Relaxed structures from a DFT study of Ga on S's site in free-standing monolayer 2H-MoS2

They can include metastable forms and reference structures, such as a clean host or a free molecule. Learned potentials proposed many of the starting structures, and made any amorphous part.

A slab (GaMo36S71, net moment 3 μB), relaxed in HSE06:
108
Lattice="18.902 0 0 -9.451 16.3696 0 0 0 19" pbc="T T F"
S 0 1.819 7.716
S 3.173 1.815 7.703
S 6.307 1.82 7.746
S 12.595 1.82 7.745
S 15.73 1.815 7.702
S 4.73 4.549 7.745
S 14.172 4.55 7.744
S -1.583 4.568 7.702
S 1.583 4.568 7.702
S -3.154 7.28 7.744
S 0 7.281 7.742
S 3.155 7.28 7.745
S -1.576 10.006 7.748
S 1.576 10.006 7.748
S -6.298 12.726 7.746
S -3.149 12.73 7.749
S 3.149 12.73 7.749
S 6.299 12.726 7.745
S 9.451 12.727 7.746
S -7.861 15.443 7.703
S 7.862 15.443 7.702
S -4.72 15.457 7.743
S -1.573 15.46 7.749
S 1.573 15.459 7.749
S 4.721 15.457 7.742
S 9.451 1.82 7.753
S 7.877 4.548 7.753
S 11.024 4.548 7.753
S 6.302 7.276 7.753
S 9.451 7.275 7.756
S 12.6 7.276 7.752
S -4.726 10.003 7.752
S 4.726 10.003 7.752
S 7.876 10.002 7.753
S 11.026 10.002 7.753
S 0 12.732 7.751
Mo 1.592 2.738 9.218
Mo 17.31 2.738 9.218
Mo 9.451 16.35 9.218
Mo 3.14 0.006 9.272
Mo 6.301 0.001 9.293
Mo 9.451 0 9.299
Mo 12.601 0.001 9.292
Mo 15.763 0.006 9.271
Mo 4.723 2.725 9.284
Mo 7.875 2.728 9.3
Mo 11.027 2.728 9.299
Mo 14.179 2.725 9.283
Mo 0 5.444 9.271
Mo -3.147 5.456 9.283
Mo 3.147 5.456 9.284
Mo 6.301 5.456 9.298
Mo 9.451 5.456 9.302
Mo 12.601 5.456 9.298
Mo -4.725 8.184 9.299
Mo -1.576 8.184 9.292
Mo 1.576 8.184 9.292
Mo 4.725 8.184 9.299
Mo 7.876 8.185 9.302
Mo 11.026 8.185 9.302
Mo -6.301 10.914 9.3
Mo -3.15 10.913 9.298
Mo 0 10.912 9.297
Mo 3.15 10.913 9.298
Mo 6.301 10.914 9.299
Mo 9.451 10.913 9.298
Mo -7.875 13.645 9.284
Mo -4.726 13.64 9.293
Mo -1.576 13.642 9.298
Mo 1.576 13.642 9.297
Mo 4.727 13.64 9.292
Mo 7.875 13.645 9.284
S 3.116 1.817 10.818
S 6.292 1.818 10.841
S 9.451 1.818 10.847
S 12.61 1.818 10.84
S 15.786 1.818 10.817
S -1.557 4.519 10.817
S 1.557 4.519 10.818
S 4.718 4.543 10.835
S 7.873 4.546 10.848
S 11.029 4.546 10.848
S 14.184 4.543 10.834
S -3.146 7.268 10.84
S 0 7.261 10.828
S 3.146 7.268 10.84
S 6.299 7.274 10.848
S 12.604 7.274 10.848
S -4.725 10.004 10.847
S -1.574 10 10.844
S 1.575 10 10.844
S 4.725 10.004 10.847
S 7.876 10.006 10.848
S 11.026 10.006 10.848
S -6.304 12.739 10.841
S -3.153 12.734 10.844
S 0 12.732 10.845
S 3.153 12.734 10.844
S 6.305 12.739 10.841
S 9.451 12.74 10.835
S -7.891 15.49 10.819
S -4.737 15.467 10.83
S -1.578 15.461 10.845
S 1.579 15.461 10.844
S 4.738 15.467 10.829
S 7.891 15.49 10.818
S 9.451 7.275 10.85
Ga 0.002 1.819 11.298

A slab (GaMo36S71, net moment 1 μB), relaxed in HSE06:
108
Lattice="18.902 0 0 -9.451 16.3696 0 0 0 19" pbc="T T F"
S -0.01 1.813 7.369
S 3.142 1.838 7.437
S 15.738 1.822 7.425
S 1.588 4.531 7.437
S -1.593 4.575 7.404
S -7.86 15.431 7.404
S 7.872 15.446 7.425
S 6.296 1.829 7.493
S 9.449 1.825 7.503
S 12.599 1.826 7.489
S 4.725 4.547 7.497
S 7.872 4.549 7.509
S 11.021 4.549 7.503
S 14.167 4.552 7.48
S -3.157 7.285 7.476
S 0.005 7.289 7.464
S 3.157 7.266 7.493
S 6.3 7.271 7.509
S 9.447 7.273 7.509
S 12.596 7.276 7.496
S -4.726 10.003 7.489
S -1.572 10.01 7.482
S 1.583 10.007 7.489
S 4.73 9.999 7.503
S 7.875 9.998 7.504
S 11.024 9.998 7.496
S -6.296 12.721 7.476
S -3.143 12.732 7.482
S 0.007 12.736 7.49
S 3.156 12.732 7.494
S 6.306 12.727 7.489
S 9.451 12.721 7.48
S -4.711 15.458 7.464
S -1.568 15.465 7.489
S 1.578 15.465 7.494
S 4.725 15.46 7.479
Mo 0.045 0.014 8.902
Mo 1.509 2.69 8.942
Mo -1.541 2.76 8.902
Mo 3.133 0.006 8.979
Mo 6.297 0.003 9.029
Mo 9.454 0.003 9.044
Mo 12.612 0.006 9.034
Mo 15.778 0.015 8.992
Mo 4.7 2.726 9.032
Mo 11.031 2.73 9.048
Mo 14.194 2.734 9.017
Mo -0.004 5.438 8.979
Mo 3.136 5.435 9.032
Mo -3.143 5.455 9.01
Mo 12.604 5.458 9.042
Mo -4.723 8.185 9.037
Mo -1.574 8.183 9.02
Mo 1.576 8.18 9.029
Mo 11.027 8.185 9.05
Mo -6.299 10.915 9.037
Mo -3.148 10.914 9.032
Mo 0.003 10.913 9.034
Mo 3.154 10.914 9.044
Mo 6.304 10.916 9.048
Mo 9.453 10.915 9.042
Mo -7.873 13.649 9.01
Mo -4.726 13.643 9.02
Mo -1.573 13.644 9.034
Mo 1.581 13.645 9.04
Mo 4.736 13.647 9.034
Mo 7.889 13.654 9.017
Mo 7.868 2.728 9.052
Mo 6.293 5.452 9.056
Mo 9.449 5.455 9.057
Mo 4.722 8.178 9.052
Mo 7.874 8.183 9.057
S 3.052 1.8 10.532
S 15.851 1.836 10.519
S -1.535 4.503 10.529
S 1.51 4.471 10.532
S -7.894 15.517 10.529
S 7.94 15.537 10.519
S 6.275 1.813 10.585
S 9.452 1.818 10.595
S 12.629 1.823 10.581
S 4.702 4.533 10.59
S 7.87 4.543 10.603
S 11.034 4.546 10.598
S 14.198 4.544 10.57
S -0.002 7.247 10.552
S -3.138 7.264 10.571
S 3.133 7.255 10.584
S 6.294 7.272 10.603
S 9.453 7.276 10.603
S 12.61 7.276 10.591
S -4.721 10.006 10.583
S -1.573 9.997 10.576
S 1.573 9.997 10.583
S 4.725 10.005 10.595
S 7.879 10.011 10.598
S 11.031 10.011 10.591
S -6.304 12.748 10.571
S -3.154 12.737 10.576
S 0.002 12.733 10.583
S 3.16 12.739 10.587
S 6.318 12.754 10.581
S 9.459 12.751 10.571
S -4.751 15.472 10.552
S -1.582 15.462 10.583
S 1.587 15.465 10.587
S 4.76 15.48 10.564
Ga -0.124 1.742 11.631

A slab (GaMo36S71, charge -1, net moment 2 μB), relaxed in r2SCAN+rVV10:
108
Lattice="19.0338 0 0 -9.5169 16.4837 0 0 0 19" pbc="T T F"
S 0.001 1.831 7.496
S 3.191 1.825 7.531
S 15.845 1.826 7.528
S -1.59 4.596 7.528
S 1.591 4.595 7.53
S -7.917 15.555 7.533
S 7.92 15.555 7.53
S 6.349 1.831 7.586
S 9.517 1.831 7.595
S 12.685 1.831 7.583
S 4.76 4.579 7.584
S 7.93 4.577 7.597
S 11.102 4.578 7.595
S 14.274 4.579 7.58
S -3.175 7.33 7.582
S 0.001 7.337 7.572
S 3.175 7.328 7.585
S 6.344 7.326 7.597
S 9.517 7.326 7.599
S 12.689 7.326 7.595
S -4.759 10.074 7.595
S -1.586 10.077 7.588
S 1.587 10.077 7.589
S 4.759 10.073 7.596
S 7.931 10.073 7.597
S 11.104 10.074 7.597
S -6.343 12.817 7.586
S -3.169 12.818 7.59
S 0 12.82 7.591
S 3.17 12.818 7.589
S 6.344 12.817 7.585
S 9.517 12.82 7.584
S -4.748 15.561 7.575
S -1.582 15.566 7.59
S 1.583 15.565 7.589
S 4.749 15.561 7.573
Mo 0 0.019 9.035
Mo -1.571 2.739 9.032
Mo 1.571 2.737 9.033
Mo 3.165 0.006 9.106
Mo 6.344 -0.002 9.139
Mo 15.872 0.005 9.103
Mo 4.747 2.742 9.127
Mo 7.928 2.744 9.15
Mo 11.107 2.744 9.148
Mo 14.287 2.741 9.123
Mo -3.162 5.487 9.122
Mo -0.001 5.483 9.102
Mo 3.162 5.486 9.126
Mo 6.34 5.491 9.148
Mo 12.694 5.491 9.145
Mo -4.754 8.24 9.147
Mo -1.585 8.241 9.136
Mo 1.585 8.24 9.137
Mo 4.754 8.24 9.149
Mo -6.344 10.993 9.15
Mo -3.171 10.989 9.147
Mo 0 10.989 9.146
Mo 3.171 10.989 9.148
Mo 6.344 10.993 9.149
Mo 9.517 10.994 9.148
Mo -7.932 13.749 9.127
Mo -4.758 13.738 9.14
Mo -1.585 13.736 9.147
Mo 1.586 13.735 9.146
Mo 4.759 13.737 9.138
Mo 7.933 13.749 9.126
Mo 0.001 16.481 9.148
Mo 3.174 16.482 9.137
Mo 9.517 5.492 9.153
Mo 7.93 8.242 9.154
Mo 11.105 8.242 9.153
S 15.935 1.829 10.65
S -1.548 4.517 10.65
S 3.099 1.829 10.653
S 6.325 1.828 10.695
S 9.518 1.829 10.704
S 12.71 1.829 10.692
S 1.546 4.515 10.65
S 4.738 4.567 10.688
S 7.926 4.575 10.706
S 11.11 4.575 10.704
S 14.295 4.567 10.684
S -3.16 7.309 10.692
S 0 7.303 10.678
S 3.16 7.309 10.694
S 6.339 7.322 10.706
S 9.518 7.325 10.708
S 12.696 7.322 10.704
S -4.756 10.073 10.703
S -1.584 10.067 10.699
S 1.585 10.067 10.699
S 4.757 10.074 10.704
S 7.931 10.08 10.706
S 11.104 10.079 10.705
S -6.352 12.838 10.695
S -3.175 12.823 10.701
S 0.001 12.82 10.702
S 3.176 12.824 10.7
S 6.352 12.839 10.694
S 9.517 12.843 10.688
S -7.965 15.633 10.653
S -4.776 15.578 10.681
S -1.59 15.568 10.701
S 1.592 15.568 10.7
S 4.778 15.578 10.678
S 7.966 15.633 10.652
Ga 0.004 1.833 11.504

A slab (GaMo36S71, charge -1, net moment 2 μB), relaxed in r2SCAN+rVV10:
108
Lattice="19.0338 0 0 -9.5169 16.4837 0 0 0 19" pbc="T T F"
S 0.005 1.835 7.807
S 3.212 1.817 7.774
S 6.361 1.827 7.808
S 9.52 1.829 7.817
S 12.679 1.827 7.81
S 15.83 1.817 7.77
S -1.58 4.584 7.791
S 1.593 4.617 7.775
S 4.771 4.585 7.803
S 7.941 4.58 7.817
S 11.109 4.58 7.822
S 14.28 4.578 7.818
S -3.17 7.323 7.825
S -0.001 7.329 7.816
S 3.177 7.34 7.809
S 6.351 7.333 7.817
S 9.524 7.33 7.826
S 12.695 7.328 7.829
S -4.758 10.073 7.832
S -1.589 10.072 7.826
S 1.582 10.075 7.818
S 4.758 10.076 7.818
S 7.935 10.078 7.822
S 11.107 10.078 7.829
S -6.345 12.823 7.824
S -3.174 12.817 7.826
S -0.006 12.816 7.821
S 3.162 12.814 7.814
S 6.337 12.814 7.811
S 9.519 12.826 7.819
S 7.904 15.55 7.771
S -7.922 15.571 7.791
S -4.753 15.563 7.815
S -1.585 15.561 7.817
S 1.576 15.561 7.813
S 4.737 15.555 7.799
Mo 4.772 2.746 9.35
Mo 17.413 2.713 9.311
Mo 1.64 2.773 9.297
Mo 6.33 16.477 9.344
Mo 9.474 16.474 9.311
Mo 3.177 0.017 9.356
Mo 6.349 -0.001 9.369
Mo 7.936 2.746 9.371
Mo 11.104 2.744 9.373
Mo 14.273 2.734 9.359
Mo -3.16 5.485 9.368
Mo 0.016 5.487 9.358
Mo 3.178 5.504 9.351
Mo 6.351 5.498 9.366
Mo 9.523 5.495 9.377
Mo 12.695 5.491 9.378
Mo -4.753 8.239 9.385
Mo -1.583 8.239 9.378
Mo 1.588 8.244 9.37
Mo 4.76 8.246 9.372
Mo 7.934 8.246 9.377
Mo 11.108 8.245 9.384
Mo -6.344 10.995 9.385
Mo -3.171 10.989 9.385
Mo -0.002 10.987 9.379
Mo 3.168 10.988 9.374
Mo 6.343 10.992 9.374
Mo 9.518 10.996 9.378
Mo -4.758 13.739 9.378
Mo -1.587 13.734 9.378
Mo 1.581 13.732 9.373
Mo 4.749 13.731 9.364
Mo 7.919 13.742 9.36
Mo -7.932 13.752 9.368
Mo -0.002 16.48 9.373
Mo 3.163 16.477 9.363
S 3.16 1.845 10.905
S 6.343 1.832 10.921
S 9.518 1.828 10.928
S 12.694 1.823 10.922
S 15.88 1.807 10.909
S -1.559 4.523 10.903
S 1.593 4.555 10.905
S 4.758 4.577 10.907
S 7.931 4.578 10.926
S 11.108 4.574 10.931
S 14.289 4.564 10.921
S -3.161 7.31 10.934
S 0.006 7.312 10.922
S 3.172 7.322 10.922
S 6.345 7.326 10.927
S 9.519 7.327 10.934
S 12.694 7.321 10.938
S -4.757 10.074 10.94
S -1.584 10.069 10.937
S 1.586 10.069 10.931
S 4.757 10.075 10.929
S 7.93 10.08 10.932
S 11.102 10.08 10.938
S -6.351 12.838 10.933
S -3.174 12.824 10.937
S -0.001 12.819 10.933
S 3.169 12.82 10.927
S 6.34 12.829 10.923
S 9.512 12.841 10.922
S -7.962 15.622 10.903
S -4.765 15.579 10.921
S -1.588 15.568 10.93
S 1.584 15.565 10.927
S 4.754 15.565 10.912
S 7.921 15.599 10.909
Ga 0.067 1.878 11.23

A slab (GaMo36S71, charge -1), relaxed in r2SCAN+rVV10:
108
Lattice="19.0338 0 0 -9.5169 16.4837 0 0 0 19" pbc="T T F"
S 3.214 1.812 7.936
S 6.359 1.825 7.95
S 12.674 1.825 7.943
S 15.821 1.812 7.929
S -1.589 4.624 7.93
S 1.591 4.623 7.933
S 11.1 4.577 7.947
S 14.271 4.581 7.946
S -3.175 7.342 7.944
S 3.175 7.341 7.947
S 12.689 7.329 7.947
S -1.585 10.079 7.949
S 1.585 10.078 7.949
S 4.756 10.074 7.95
S 7.929 10.072 7.95
S 11.105 10.073 7.95
S -6.332 12.811 7.949
S 3.167 12.818 7.948
S 6.333 12.81 7.945
S -7.893 15.543 7.936
S 7.896 15.542 7.932
S 1.581 15.563 7.948
S 4.75 15.561 7.949
S 9.515 1.827 7.95
S 4.762 4.579 7.953
S 7.932 4.576 7.951
S 0.001 7.337 7.951
S 6.344 7.327 7.951
S 9.516 7.325 7.95
S -4.756 10.076 7.95
S -3.167 12.819 7.951
S -0.001 12.82 7.951
S 9.518 12.817 7.952
S -4.749 15.562 7.956
S -1.583 15.563 7.952
S 0.001 1.832 8.059
Mo 4.78 2.738 9.504
Mo 7.936 2.744 9.508
Mo 11.098 2.744 9.504
Mo 14.254 2.738 9.494
Mo 1.686 2.804 9.483
Mo 17.348 2.805 9.479
Mo -3.176 5.517 9.495
Mo -0.001 5.511 9.508
Mo 3.175 5.516 9.501
Mo 6.348 5.496 9.505
Mo 9.517 5.493 9.505
Mo 12.685 5.496 9.5
Mo -4.759 8.247 9.504
Mo 4.759 8.247 9.507
Mo 7.93 8.241 9.505
Mo 11.103 8.242 9.504
Mo -1.588 8.253 9.504
Mo 1.588 8.253 9.506
Mo -6.34 10.986 9.507
Mo -3.169 10.99 9.507
Mo 0 10.992 9.507
Mo 3.169 10.99 9.506
Mo 6.34 10.986 9.506
Mo 9.517 10.985 9.504
Mo -7.913 13.723 9.502
Mo -4.75 13.729 9.51
Mo -1.583 13.734 9.509
Mo 1.584 13.734 9.506
Mo 4.75 13.729 9.504
Mo 7.913 13.722 9.499
Mo 9.517 16.37 9.484
Mo -6.33 16.476 9.513
Mo -3.161 16.479 9.51
Mo 0 16.479 9.507
Mo 3.162 16.479 9.503
Mo 6.331 16.475 9.506
Ga -0.001 1.833 11.023
S 14.272 4.58 11.047
S 3.191 1.831 11.071
S 6.355 1.827 11.067
S 9.519 1.828 11.063
S 12.681 1.827 11.06
S 15.841 1.831 11.063
S -1.597 4.596 11.064
S 1.594 4.596 11.067
S 4.761 4.581 11.054
S 7.932 4.578 11.061
S 11.103 4.578 11.058
S -3.174 7.336 11.061
S 0 7.338 11.06
S 3.173 7.337 11.064
S 6.345 7.326 11.061
S 9.517 7.325 11.059
S 12.689 7.325 11.058
S -4.756 10.073 11.062
S -1.584 10.077 11.064
S 1.586 10.078 11.064
S 4.756 10.075 11.062
S 7.93 10.072 11.06
S 11.103 10.072 11.06
S -6.336 12.813 11.066
S -3.167 12.817 11.066
S 0.001 12.819 11.064
S 3.168 12.819 11.063
S 6.336 12.814 11.062
S 9.516 12.817 11.053
S -7.921 15.552 11.069
S -4.748 15.561 11.065
S -1.581 15.563 11.066
S 1.584 15.564 11.063
S 4.748 15.562 11.058
S 7.92 15.551 11.066

A slab (GaMo36S71, charge -1, net moment 2 μB), relaxed in HSE06:
108
Lattice="18.902 0 0 -9.451 16.3696 0 0 0 19" pbc="T T F"
S 0 1.819 7.469
S 3.174 1.812 7.505
S 15.729 1.812 7.504
S -1.581 4.571 7.504
S 1.582 4.57 7.505
S -7.858 15.443 7.506
S 7.859 15.443 7.505
S 6.307 1.819 7.567
S 9.451 1.819 7.579
S 12.594 1.819 7.565
S 4.729 4.549 7.564
S 7.877 4.547 7.582
S 11.025 4.547 7.581
S 14.173 4.549 7.563
S -3.154 7.281 7.565
S 0 7.291 7.553
S 3.154 7.281 7.566
S 6.302 7.276 7.582
S 9.451 7.275 7.587
S 12.6 7.277 7.581
S -4.726 10.004 7.579
S -1.576 10.009 7.572
S 1.576 10.009 7.572
S 4.726 10.003 7.579
S 7.876 10.002 7.582
S 11.027 10.002 7.582
S -6.297 12.726 7.567
S -3.146 12.729 7.573
S 0 12.732 7.575
S 3.146 12.729 7.572
S 6.298 12.726 7.566
S 9.451 12.728 7.564
S -4.712 15.453 7.555
S -1.57 15.458 7.573
S 1.57 15.458 7.572
S 4.713 15.452 7.554
Mo 0 0.012 8.997
Mo -1.565 2.723 8.996
Mo 1.565 2.722 8.997
Mo 3.144 0.005 9.073
Mo 6.3 -0.001 9.112
Mo 9.451 -0.002 9.124
Mo 12.602 -0.001 9.111
Mo 15.759 0.004 9.072
Mo 4.715 2.724 9.097
Mo 7.873 2.726 9.125
Mo 11.029 2.726 9.124
Mo 14.187 2.723 9.096
Mo 0 5.448 9.072
Mo -3.141 5.45 9.095
Mo 3.141 5.45 9.096
Mo 6.297 5.454 9.123
Mo 9.451 5.455 9.131
Mo 12.605 5.454 9.123
Mo -4.722 8.183 9.124
Mo -1.574 8.185 9.111
Mo 1.574 8.185 9.111
Mo 4.722 8.183 9.125
Mo 7.875 8.186 9.132
Mo 11.027 8.185 9.131
Mo -6.3 10.917 9.125
Mo -3.149 10.914 9.123
Mo 0 10.913 9.122
Mo 3.149 10.914 9.123
Mo 6.3 10.917 9.125
Mo 9.451 10.918 9.123
Mo -4.725 13.642 9.112
Mo -1.575 13.641 9.122
Mo 1.575 13.641 9.122
Mo 4.725 13.642 9.111
Mo -7.876 13.653 9.097
Mo 7.877 13.653 9.097
S 3.078 1.817 10.613
S 15.824 1.817 10.611
S -1.537 4.486 10.611
S 1.537 4.486 10.612
S 14.198 4.535 10.65
S 0 7.252 10.642
S -7.91 15.524 10.612
S -4.745 15.472 10.643
S 4.746 15.472 10.642
S 7.91 15.524 10.612
S 6.28 1.816 10.66
S 9.451 1.817 10.672
S 12.622 1.816 10.658
S 4.704 4.535 10.651
S 7.869 4.543 10.674
S 11.033 4.543 10.674
S -3.138 7.258 10.658
S 3.138 7.259 10.659
S 6.294 7.272 10.674
S 9.451 7.275 10.679
S 12.608 7.271 10.673
S -4.723 10.004 10.671
S -1.573 9.998 10.667
S 1.574 9.998 10.667
S 4.724 10.005 10.672
S 7.876 10.012 10.674
S 11.026 10.011 10.674
S -3.154 12.736 10.667
S 0 12.732 10.67
S 3.155 12.736 10.667
S -6.309 12.751 10.659
S 6.309 12.751 10.659
S 9.451 12.756 10.651
S -1.581 15.462 10.667
S 1.581 15.462 10.667
Ga 0.002 1.818 11.531

A slab (GaMo36S71, charge -1), relaxed in HSE06:
108
Lattice="18.902 0 0 -9.451 16.3696 0 0 0 19" pbc="T T F"
S 3.194 1.799 7.943
S 15.709 1.8 7.939
S -1.579 4.595 7.939
S 1.58 4.595 7.941
S -7.836 15.433 7.943
S 7.838 15.432 7.94
S 6.316 1.812 7.958
S 9.45 1.815 7.96
S 12.585 1.812 7.954
S 4.729 4.549 7.962
S 7.877 4.546 7.959
S 11.023 4.546 7.958
S 14.172 4.55 7.958
S -3.153 7.293 7.954
S 0 7.286 7.963
S 3.153 7.292 7.956
S 6.3 7.278 7.959
S 9.451 7.276 7.959
S 12.601 7.279 7.958
S -4.722 10.007 7.961
S -1.574 10.01 7.96
S 1.573 10.01 7.96
S 4.722 10.006 7.96
S 7.874 10.003 7.959
S 11.028 10.004 7.959
S -6.287 12.723 7.958
S -3.145 12.731 7.962
S -0.001 12.732 7.962
S 3.144 12.731 7.959
S 6.288 12.722 7.955
S 9.452 12.728 7.961
S -4.717 15.456 7.966
S -1.572 15.456 7.962
S 1.57 15.456 7.96
S 4.717 15.455 7.962
S 0 1.82 8.061
Mo 4.748 2.72 9.503
Mo 7.881 2.726 9.509
Mo 11.021 2.726 9.506
Mo 14.154 2.72 9.498
Mo 1.675 2.786 9.48
Mo 17.227 2.787 9.477
Mo -3.154 5.481 9.498
Mo 0 5.471 9.509
Mo 3.154 5.481 9.502
Mo 6.305 5.459 9.506
Mo 9.451 5.456 9.506
Mo 12.597 5.46 9.503
Mo -4.726 8.191 9.507
Mo -1.577 8.196 9.508
Mo 1.577 8.197 9.509
Mo 4.726 8.191 9.508
Mo 7.875 8.185 9.506
Mo 11.027 8.186 9.505
Mo -6.296 10.91 9.508
Mo -3.147 10.915 9.51
Mo 0 10.916 9.51
Mo 3.147 10.915 9.509
Mo 6.296 10.91 9.507
Mo 9.451 10.908 9.505
Mo -7.857 13.627 9.502
Mo -4.717 13.634 9.511
Mo -1.573 13.64 9.511
Mo 1.573 13.64 9.51
Mo 4.717 13.634 9.507
Mo 7.857 13.627 9.5
Mo 9.451 16.256 9.48
Mo -6.289 16.363 9.512
Mo -3.14 16.366 9.511
Mo 0 16.366 9.51
Mo 3.14 16.366 9.507
Mo 6.289 16.363 9.507
Ga 0.001 1.82 11.031
S 14.173 4.549 11.041
S 4.729 4.55 11.045
S 9.45 12.728 11.044
S 3.17 1.822 11.061
S 6.311 1.816 11.059
S 9.452 1.817 11.056
S 12.591 1.815 11.055
S 15.731 1.822 11.057
S 7.877 4.548 11.054
S 11.026 4.548 11.052
S -1.588 4.564 11.058
S 1.586 4.565 11.059
S -3.152 7.286 11.056
S 0 7.286 11.053
S 3.152 7.287 11.057
S 6.302 7.277 11.054
S 9.451 7.276 11.052
S 12.6 7.276 11.052
S -4.723 10.004 11.056
S -1.574 10.008 11.059
S 1.574 10.009 11.059
S 4.723 10.006 11.056
S 7.875 10.003 11.053
S 11.026 10.003 11.053
S -6.292 12.725 11.059
S -3.146 12.73 11.06
S 0.001 12.732 11.059
S 3.146 12.731 11.058
S 6.292 12.725 11.056
S -7.868 15.442 11.061
S 7.866 15.442 11.058
S -4.717 15.455 11.056
S -1.571 15.457 11.06
S 1.572 15.457 11.058
S 4.717 15.456 11.052

A slab (GaMo36S71, charge -1, net moment 2 μB), relaxed in HSE06:
108
Lattice="18.902 0 0 -9.451 16.3696 0 0 0 19" pbc="T T F"
S 0.004 1.822 7.798
S 3.194 1.803 7.766
S 6.318 1.815 7.8
S 9.453 1.816 7.81
S 12.59 1.815 7.802
S 15.718 1.804 7.765
S 7.885 4.549 7.809
S 11.031 4.548 7.814
S 14.18 4.548 7.811
S -1.57 4.554 7.785
S 1.582 4.588 7.768
S 4.738 4.554 7.797
S -3.149 7.274 7.817
S -0.001 7.277 7.811
S 3.155 7.29 7.802
S 6.307 7.283 7.81
S 9.458 7.28 7.818
S 12.606 7.278 7.821
S -4.726 10.004 7.825
S -1.579 10.002 7.819
S 1.57 10.005 7.812
S 4.725 10.007 7.811
S 7.88 10.009 7.815
S 11.03 10.008 7.822
S -6.302 12.735 7.818
S -3.152 12.728 7.819
S -0.007 12.727 7.814
S 3.14 12.725 7.807
S 6.293 12.726 7.804
S 9.453 12.737 7.813
S 4.704 15.447 7.793
S 7.849 15.442 7.766
S -7.866 15.462 7.785
S -4.721 15.456 7.809
S -1.575 15.453 7.81
S 1.565 15.453 7.806
Mo 3.155 0.017 9.343
Mo 4.74 2.727 9.335
Mo 14.171 2.716 9.344
Mo 17.289 2.698 9.296
Mo 1.632 2.754 9.279
Mo 0.014 5.448 9.344
Mo 3.156 5.467 9.336
Mo 4.715 13.636 9.349
Mo 7.864 13.646 9.346
Mo 3.14 16.363 9.348
Mo 6.284 16.362 9.33
Mo 9.41 16.358 9.297
Mo 6.306 -0.001 9.354
Mo 7.881 2.727 9.355
Mo 11.026 2.725 9.357
Mo -3.14 5.448 9.353
Mo 6.308 5.46 9.351
Mo 9.456 5.458 9.361
Mo 12.606 5.454 9.362
Mo -4.721 8.182 9.369
Mo -1.573 8.182 9.363
Mo 1.577 8.187 9.355
Mo 4.727 8.189 9.356
Mo 7.879 8.189 9.362
Mo 11.03 8.188 9.368
Mo -6.3 10.919 9.37
Mo -3.15 10.913 9.369
Mo -0.002 10.911 9.364
Mo 3.146 10.912 9.358
Mo 6.299 10.916 9.359
Mo 9.451 10.92 9.363
Mo -4.725 13.643 9.363
Mo -1.577 13.639 9.363
Mo 1.569 13.637 9.357
Mo -7.877 13.656 9.355
Mo -0.002 16.366 9.357
S 3.141 1.834 10.883
S 6.3 1.82 10.898
S 9.452 1.816 10.904
S 12.604 1.811 10.899
S 15.765 1.796 10.887
S -1.552 4.496 10.883
S 1.584 4.524 10.882
S 4.726 4.547 10.884
S 7.877 4.547 10.903
S 11.031 4.543 10.907
S 14.187 4.533 10.897
S -3.141 7.261 10.91
S 0.006 7.261 10.898
S 3.151 7.272 10.899
S 6.301 7.276 10.903
S 9.452 7.276 10.91
S 12.606 7.271 10.914
S -4.725 10.004 10.917
S -1.573 9.999 10.914
S 1.575 10 10.908
S 4.724 10.005 10.905
S 7.875 10.01 10.908
S 11.025 10.01 10.914
S -6.307 12.748 10.911
S -3.152 12.735 10.914
S -0.001 12.73 10.91
S 3.147 12.731 10.904
S 6.296 12.74 10.9
S 9.445 12.751 10.899
S -7.904 15.51 10.883
S -4.731 15.471 10.898
S -1.577 15.461 10.907
S 1.573 15.457 10.903
S 4.72 15.457 10.889
S 7.864 15.489 10.886
Ga 0.067 1.872 11.235
